Relaxed structures from a DFT study of Al(CH3)2 adsorbed on Ru(0001)

They can include metastable forms and reference structures, such as a clean host or a free molecule. Learned potentials proposed many of the starting structures, and made any amorphous part.

A slab (AlC2H6Ru64), relaxed in rev-vdW-DF2 with the first 32 atoms held:
73
Lattice="10.8425 0 0 -5.4212 9.3898 0 0 0 25" pbc="T T F"
Ru 0 1.565 6
Ru 2.711 1.565 6
Ru 5.421 1.565 6
Ru 8.132 1.565 6
Ru -1.355 3.912 6
Ru 1.355 3.912 6
Ru 4.066 3.912 6
Ru 6.777 3.912 6
Ru -2.711 6.26 6
Ru 0 6.26 6
Ru 2.711 6.26 6
Ru 5.421 6.26 6
Ru -4.066 8.607 6
Ru -1.355 8.607 6
Ru 1.355 8.607 6
Ru 4.066 8.607 6
Ru 1.355 0.783 8.138
Ru 4.066 0.783 8.138
Ru 6.777 0.783 8.138
Ru 9.487 0.783 8.138
Ru 0 3.13 8.138
Ru 2.711 3.13 8.138
Ru 5.421 3.13 8.138
Ru 8.132 3.13 8.138
Ru -1.355 5.477 8.138
Ru 1.355 5.477 8.138
Ru 4.066 5.477 8.138
Ru 6.777 5.477 8.138
Ru -2.711 7.825 8.138
Ru 0 7.825 8.138
Ru 2.711 7.825 8.138
Ru 5.421 7.825 8.138
Ru 0.014 1.559 10.268
Ru 2.715 1.56 10.271
Ru 5.432 1.56 10.273
Ru 8.132 1.561 10.271
Ru -1.351 3.914 10.271
Ru 1.368 3.912 10.265
Ru 4.072 3.896 10.253
Ru 6.775 3.909 10.261
Ru -2.699 6.252 10.27
Ru 0.004 6.251 10.27
Ru 2.713 6.26 10.267
Ru 5.429 6.261 10.268
Ru -4.057 8.611 10.251
Ru -1.348 8.604 10.273
Ru 1.359 8.61 10.25
Ru 4.071 8.597 10.259
Ru 1.386 0.759 12.328
Ru 4.069 0.782 12.331
Ru 6.754 0.756 12.331
Ru 2.722 3.129 12.327
Ru 5.418 3.133 12.328
Ru 4.072 5.439 12.345
Ru -1.351 5.514 12.332
Ru 1.368 5.488 12.336
Ru 6.769 5.486 12.334
Ru -2.711 7.817 12.33
Ru 0.004 7.815 12.33
Ru 2.688 7.836 12.347
Ru 5.452 7.828 12.347
Ru 9.489 0.802 12.358
Ru -0.014 3.118 12.354
Ru 8.15 3.117 12.358
C -1.359 2.364 14.048
Al 4.064 6.985 14.359
H 9.485 1.342 14.508
H -0.459 2.893 14.469
H 8.59 2.894 14.479
C 4.068 7.028 16.317
H 4.149 6.009 16.726
H 3.14 7.479 16.7
H 4.92 7.616 16.691

A slab (AlC2H6Ru64), relaxed in rev-vdW-DF2 with the first 32 atoms held:
73
Lattice="10.8425 0 0 -5.4212 9.3898 0 0 0 25" pbc="T T F"
Ru 0 1.565 6
Ru 2.711 1.565 6
Ru 5.421 1.565 6
Ru 8.132 1.565 6
Ru -1.355 3.912 6
Ru 1.355 3.912 6
Ru 4.066 3.912 6
Ru 6.777 3.912 6
Ru -2.711 6.26 6
Ru 0 6.26 6
Ru 2.711 6.26 6
Ru 5.421 6.26 6
Ru -4.066 8.607 6
Ru -1.355 8.607 6
Ru 1.355 8.607 6
Ru 4.066 8.607 6
Ru 1.355 0.783 8.138
Ru 4.066 0.783 8.138
Ru 6.777 0.783 8.138
Ru 9.487 0.783 8.138
Ru 0 3.13 8.138
Ru 2.711 3.13 8.138
Ru 5.421 3.13 8.138
Ru 8.132 3.13 8.138
Ru -1.355 5.477 8.138
Ru 1.355 5.477 8.138
Ru 4.066 5.477 8.138
Ru 6.777 5.477 8.138
Ru -2.711 7.825 8.138
Ru 0 7.825 8.138
Ru 2.711 7.825 8.138
Ru 5.421 7.825 8.138
Ru 6.78 3.915 10.25
Ru 0.008 1.566 10.268
Ru 2.722 1.557 10.27
Ru 5.425 1.556 10.27
Ru 8.135 1.565 10.267
Ru -1.35 3.903 10.259
Ru 1.365 3.916 10.251
Ru 4.074 3.909 10.273
Ru -2.71 6.256 10.271
Ru 0.013 6.254 10.268
Ru 2.715 6.256 10.271
Ru 5.432 6.255 10.273
Ru -4.068 8.604 10.261
Ru -1.351 8.61 10.271
Ru 1.368 8.607 10.265
Ru 4.072 8.591 10.254
Ru 9.493 0.744 12.346
Ru 1.349 0.791 12.333
Ru 4.07 0.82 12.332
Ru 6.789 0.793 12.336
Ru 0.031 3.134 12.347
Ru 2.709 3.122 12.329
Ru 5.425 3.12 12.329
Ru 8.109 3.14 12.346
Ru 1.386 5.455 12.328
Ru 4.069 5.477 12.331
Ru 6.754 5.451 12.331
Ru 2.723 7.824 12.327
Ru 5.418 7.828 12.328
Ru -1.353 5.497 12.359
Ru -2.692 7.812 12.359
Ru -0.015 7.813 12.354
C -1.358 7.059 14.05
Al 9.487 2.298 14.359
H -1.356 6.037 14.509
H -2.252 7.589 14.48
H -0.459 7.588 14.47
C 9.488 2.342 16.317
H -0.472 1.82 16.716
H 8.587 1.852 16.716
H -1.336 3.379 16.685

A slab (AlC2H6Ru64), relaxed in rev-vdW-DF2 with the first 32 atoms held:
73
Lattice="10.8425 0 0 -5.4212 9.3898 0 0 0 25" pbc="T T F"
Ru 0 1.565 6
Ru 2.711 1.565 6
Ru 5.421 1.565 6
Ru 8.132 1.565 6
Ru -1.355 3.912 6
Ru 1.355 3.912 6
Ru 4.066 3.912 6
Ru 6.777 3.912 6
Ru -2.711 6.26 6
Ru 0 6.26 6
Ru 2.711 6.26 6
Ru 5.421 6.26 6
Ru -4.066 8.607 6
Ru -1.355 8.607 6
Ru 1.355 8.607 6
Ru 4.066 8.607 6
Ru 1.355 0.783 8.138
Ru 4.066 0.783 8.138
Ru 6.777 0.783 8.138
Ru 9.487 0.783 8.138
Ru 0 3.13 8.138
Ru 2.711 3.13 8.138
Ru 5.421 3.13 8.138
Ru 8.132 3.13 8.138
Ru -1.355 5.477 8.138
Ru 1.355 5.477 8.138
Ru 4.066 5.477 8.138
Ru 6.777 5.477 8.138
Ru -2.711 7.825 8.138
Ru 0 7.825 8.138
Ru 2.711 7.825 8.138
Ru 5.421 7.825 8.138
Ru 0.012 1.562 10.268
Ru 2.716 1.552 10.267
Ru 5.428 1.561 10.255
Ru 8.133 1.554 10.251
Ru -1.341 3.919 10.254
Ru 1.361 3.908 10.272
Ru 4.078 3.907 10.258
Ru 6.776 3.909 10.281
Ru -2.698 6.251 10.261
Ru 0.003 6.264 10.268
Ru 2.711 6.264 10.277
Ru 5.429 6.262 10.252
Ru -4.064 8.605 10.274
Ru -1.344 8.606 10.274
Ru 1.363 8.592 10.278
Ru 4.072 8.597 10.271
Ru 1.351 0.773 12.328
Ru 4.076 0.781 12.329
Ru 6.778 0.782 12.334
Ru 9.483 0.787 12.327
Ru -0.032 3.108 12.328
Ru 8.189 3.099 12.338
Ru -1.363 5.472 12.335
Ru 6.779 5.525 12.349
Ru -2.709 7.816 12.333
Ru -0.003 7.832 12.333
Ru 5.431 7.822 12.333
Ru 2.723 7.864 12.335
Ru 5.418 3.096 12.352
Ru 2.724 3.15 12.358
Ru 1.374 5.462 12.36
Ru 4.048 5.467 12.357
C 2.686 4.7 14.051
Al 6.872 3.9 14.335
H 2.696 3.662 14.481
H 1.777 5.203 14.482
H 3.569 5.229 14.497
C 6.84 3.919 16.294
H 6.972 2.902 16.694
H 5.883 4.315 16.668
H 7.649 4.554 16.686

A slab (AlC2H6Ru64), relaxed in rev-vdW-DF2 with the first 32 atoms held:
73
Lattice="10.8425 0 0 -5.4212 9.3898 0 0 0 25" pbc="T T F"
Ru 0 1.565 6
Ru 2.711 1.565 6
Ru 5.421 1.565 6
Ru 8.132 1.565 6
Ru -1.355 3.912 6
Ru 1.355 3.912 6
Ru 4.066 3.912 6
Ru 6.777 3.912 6
Ru -2.711 6.26 6
Ru 0 6.26 6
Ru 2.711 6.26 6
Ru 5.421 6.26 6
Ru -4.066 8.607 6
Ru -1.355 8.607 6
Ru 1.355 8.607 6
Ru 4.066 8.607 6
Ru 1.355 0.783 8.138
Ru 4.066 0.783 8.138
Ru 6.777 0.783 8.138
Ru 9.487 0.783 8.138
Ru 0 3.13 8.138
Ru 2.711 3.13 8.138
Ru 5.421 3.13 8.138
Ru 8.132 3.13 8.138
Ru -1.355 5.477 8.138
Ru 1.355 5.477 8.138
Ru 4.066 5.477 8.138
Ru 6.777 5.477 8.138
Ru -2.711 7.825 8.138
Ru 0 7.825 8.138
Ru 2.711 7.825 8.138
Ru 5.421 7.825 8.138
Ru 8.142 1.567 10.244
Ru 0.003 6.25 10.244
Ru 0.008 1.561 10.279
Ru 2.719 1.56 10.265
Ru 5.427 1.561 10.268
Ru -1.347 3.908 10.267
Ru 1.363 3.908 10.279
Ru 4.073 3.909 10.265
Ru 6.779 3.909 10.275
Ru -2.706 6.259 10.275
Ru 2.716 6.254 10.268
Ru 5.423 6.259 10.267
Ru -4.059 8.602 10.265
Ru -1.349 8.604 10.268
Ru 1.358 8.606 10.258
Ru 4.073 8.605 10.268
Ru 1.329 0.777 12.323
Ru 6.814 0.793 12.336
Ru 9.474 0.775 12.329
Ru 0.005 3.127 12.33
Ru 5.438 3.146 12.334
Ru 8.13 3.129 12.33
Ru 2.702 3.155 12.323
Ru -1.356 5.479 12.33
Ru 1.355 5.493 12.329
Ru 4.064 5.477 12.332
Ru 6.773 5.479 12.33
Ru -2.716 7.802 12.334
Ru 0.009 7.787 12.336
Ru 2.708 7.826 12.335
Ru 5.421 7.827 12.332
Ru 4.035 0.8 12.442
Al 0.064 9.352 14.378
H 2.629 1.612 14.489
C 3.576 1.068 14.667
H 3.275 0.203 15.286
H 4.174 1.766 15.282
C 0.599 9.043 16.236
H 1.56 8.51 16.263
H 6.138 0.604 16.781
H -0.148 8.435 16.77

A slab (AlC2H6Ru64), relaxed in rev-vdW-DF2 with the first 32 atoms held:
73
Lattice="10.8425 0 0 -5.4212 9.3898 0 0 0 25" pbc="T T F"
Ru 0 1.565 6
Ru 2.711 1.565 6
Ru 5.421 1.565 6
Ru 8.132 1.565 6
Ru -1.355 3.912 6
Ru 1.355 3.912 6
Ru 4.066 3.912 6
Ru 6.777 3.912 6
Ru -2.711 6.26 6
Ru 0 6.26 6
Ru 2.711 6.26 6
Ru 5.421 6.26 6
Ru -4.066 8.607 6
Ru -1.355 8.607 6
Ru 1.355 8.607 6
Ru 4.066 8.607 6
Ru 1.355 0.783 8.138
Ru 4.066 0.783 8.138
Ru 6.777 0.783 8.138
Ru 9.487 0.783 8.138
Ru 0 3.13 8.138
Ru 2.711 3.13 8.138
Ru 5.421 3.13 8.138
Ru 8.132 3.13 8.138
Ru -1.355 5.477 8.138
Ru 1.355 5.477 8.138
Ru 4.066 5.477 8.138
Ru 6.777 5.477 8.138
Ru -2.711 7.825 8.138
Ru 0 7.825 8.138
Ru 2.711 7.825 8.138
Ru 5.421 7.825 8.138
Ru 0.014 1.571 10.254
Ru 2.716 1.56 10.272
Ru 5.433 1.559 10.258
Ru 8.131 1.562 10.281
Ru -1.342 3.903 10.262
Ru 1.358 3.917 10.269
Ru 4.066 3.916 10.277
Ru 6.784 3.914 10.252
Ru 2.718 6.244 10.278
Ru 5.427 6.25 10.271
Ru -2.709 6.257 10.274
Ru 0.011 6.258 10.274
Ru -4.054 8.605 10.268
Ru -1.349 8.595 10.267
Ru 1.362 8.603 10.255
Ru 4.067 8.597 10.251
Ru 1.323 0.761 12.328
Ru 9.543 0.751 12.339
Ru -0.008 3.124 12.335
Ru 8.134 3.177 12.349
Ru -1.354 5.469 12.333
Ru 1.352 5.485 12.333
Ru 4.079 5.517 12.335
Ru 6.786 5.475 12.333
Ru -2.715 7.816 12.328
Ru 0.01 7.824 12.329
Ru 2.712 7.824 12.335
Ru 5.417 7.83 12.327
Ru 6.773 0.748 12.351
Ru 4.079 0.803 12.357
Ru 2.729 3.114 12.361
Ru 5.403 3.119 12.357
C 4.042 2.352 14.052
Al 8.224 1.551 14.335
H 4.053 1.314 14.482
H 3.134 2.856 14.483
H 4.926 2.881 14.495
C 8.173 1.571 16.293
H 8.199 0.545 16.691
H 7.255 2.058 16.656
H 9.035 2.122 16.698
